Relaxed structures: Pm-3m RbCaF3(110) on Fm-3m SnF3(110)

2 cells of RbCaF3(110) on 1 of SnF3(110), with [1-10] along [1-10]; the film is strained by −2.2% and −2.2% in the plane and +1.9% along its normal. The learned potential PET-MAD placed the film on the substrate, for up to three pairs of terminations. DFT then relaxed up to 6 Å on each side of the interface, with the rest of the substrate held and the rest of the film rigid, and the same atoms of each slab alone.

The interface (12 Ca, 72 F, 12 Rb and 12 Sn atoms), relaxed in r2SCAN+rVV10:
108
Lattice="6.1395 0 0 0 8.6826 0 0 0 50.4" pbc="T T F"
F 1.594 0.111 7.587
F 4.541 0.104 7.571
Sn 3.069 4.087 8.487
F 3.069 6.513 8.612
Sn 3.074 8.507 8.751
F 3.085 1.728 9.38
F 4.718 4.35 9.672
F 1.82 4.379 10.085
F 1.608 8.11 10.239
F 4.55 8.113 10.23
F 0.009 1.576 10.945
Sn 0.026 4.064 11.436
Sn 0.003 8.391 11.471
F 6.138 6.446 11.699
F 1.402 0 12.855
F 4.737 0 12.855
F 1.667 4.341 13.121
F 4.472 4.341 13.121
Sn 3.07 0 14.523
F 3.07 2.358 14.523
Sn 3.07 4.341 14.523
F 3.07 6.324 14.523
F 1.667 4.341 15.925
F 4.472 4.341 15.925
F 1.402 0 16.19
F 4.737 0 16.19
Sn 0 0 17.593
F 0 1.983 17.593
Sn 0 4.341 17.593
F 0 6.699 17.593
F 1.402 0 18.995
F 4.737 0 18.995
F 1.667 4.341 19.26
F 4.472 4.341 19.26
F 2.893 2.067 20.111
Sn 3.079 4.011 20.573
F 0.387 2.248 20.948
Sn 1.636 0.567 21.096
F 3.151 5.821 21.265
F 4.489 3.242 21.768
F 0.118 5.108 22.005
F 2.11 3.492 22.251
Sn 0.094 3.367 22.849
Sn 4.606 7.263 22.781
F 0.686 1.545 23.323
F 2.761 7.86 23.544
F 4.394 5.584 23.912
F 4.831 3.048 24.218
F 1.073 4.064 24.467
F 5.164 8.117 24.651
Ca 3.154 4.014 25.615
Ca 3.151 8.299 25.79
F 2.958 1.805 25.911
Rb 0.075 1.723 26.146
Rb 0.086 6.08 26.145
F 2.936 6.141 26.191
F 4.695 3.944 27.268
F 1.501 8.326 27.309
F 1.656 3.911 27.389
F 4.545 8.357 27.5
Rb 3.108 1.828 28.943
F 0.042 1.79 29.047
Ca 0.058 3.953 28.961
F 0.039 6.126 29.005
Rb 3.11 6.117 29.004
Ca 0.042 8.302 29.001
F 1.583 3.96 30.561
F 4.653 3.96 30.561
F 1.583 8.301 30.561
F 4.653 8.301 30.561
Rb 0.049 1.789 32.16
F 3.118 1.789 32.16
Ca 3.118 3.96 32.16
Rb 0.049 6.131 32.16
F 3.118 6.131 32.16
Ca 3.118 8.301 32.16
F 1.583 3.96 33.758
F 4.653 3.96 33.758
F 1.583 8.301 33.758
F 4.653 8.301 33.758
F 0.049 1.789 35.357
Rb 3.118 1.789 35.357
Ca 0.049 3.96 35.357
F 0.049 6.131 35.357
Rb 3.118 6.131 35.357
Ca 0.049 8.301 35.357
F 1.583 3.96 36.955
F 4.653 3.96 36.955
F 1.583 8.301 36.955
F 4.653 8.301 36.955
Rb 0.02 1.792 38.483
F 3.136 1.789 38.54
Rb 0.02 6.133 38.483
F 3.136 6.13 38.54
Ca 3.111 3.959 38.569
Ca 3.111 8.3 38.569
F 1.348 3.961 39.938
F 1.348 8.302 39.938
F 4.557 3.957 40.283
F 4.557 8.298 40.283
Rb 3.078 1.789 41.605
Rb 3.078 6.13 41.605
Ca 0.139 3.956 41.761
Ca 0.139 8.297 41.761
F 5.867 1.786 41.95
F 5.867 6.127 41.95
F 2.02 3.959 42.782
F 2.02 8.301 42.782

The strained slab of Pm-3m RbCaF3(110) alone (12 Ca, 36 F and 12 Rb atoms), relaxed in r2SCAN+rVV10:
60
Lattice="6.1395 0 0 0 8.6826 0 0 0 32" pbc="T T F"
F 5.088 3.979 7.008
F 5.088 8.325 7.008
F 2.815 6.153 7.848
F 2.825 1.811 7.877
Ca 3.204 3.985 8.009
Ca 3.204 8.321 8.01
Rb 0 6.152 8.149
Rb 0.004 1.811 8.151
F 1.482 3.986 9.486
F 1.482 8.319 9.487
F 4.405 3.996 9.841
F 4.405 8.314 9.842
F 0.06 1.814 11.218
Ca 0.034 3.986 11.193
F 0.068 6.156 11.238
Ca 0.034 8.325 11.193
Rb 3.08 1.815 11.283
Rb 3.081 6.156 11.3
F 1.578 3.987 12.806
F 4.648 3.987 12.806
F 1.578 8.328 12.806
F 4.648 8.328 12.806
Rb 0.043 1.816 14.405
F 3.113 1.816 14.405
Ca 3.113 3.987 14.405
Rb 0.043 6.158 14.405
F 3.113 6.158 14.405
Ca 3.113 8.328 14.405
F 1.578 3.987 16.003
F 4.648 3.987 16.003
F 1.578 8.328 16.003
F 4.648 8.328 16.003
F 0.043 1.816 17.602
Rb 3.113 1.816 17.602
Ca 0.043 3.987 17.602
F 0.043 6.158 17.602
Rb 3.113 6.158 17.602
Ca 0.043 8.328 17.602
F 1.578 3.987 19.2
F 4.648 3.987 19.2
F 1.578 8.328 19.2
F 4.648 8.328 19.2
Rb 0.015 1.819 20.728
Rb 0.015 6.16 20.728
F 3.131 1.816 20.785
Ca 3.105 3.986 20.814
F 3.131 6.157 20.785
Ca 3.105 8.327 20.814
F 1.342 3.988 22.183
F 1.342 8.329 22.183
F 4.552 3.984 22.528
F 4.552 8.325 22.528
Rb 3.073 1.816 23.85
Rb 3.073 6.157 23.85
Ca 0.133 3.983 24.006
Ca 0.133 8.324 24.006
F 5.861 1.813 24.195
F 5.861 6.154 24.195
F 2.014 3.986 25.027
F 2.014 8.328 25.027
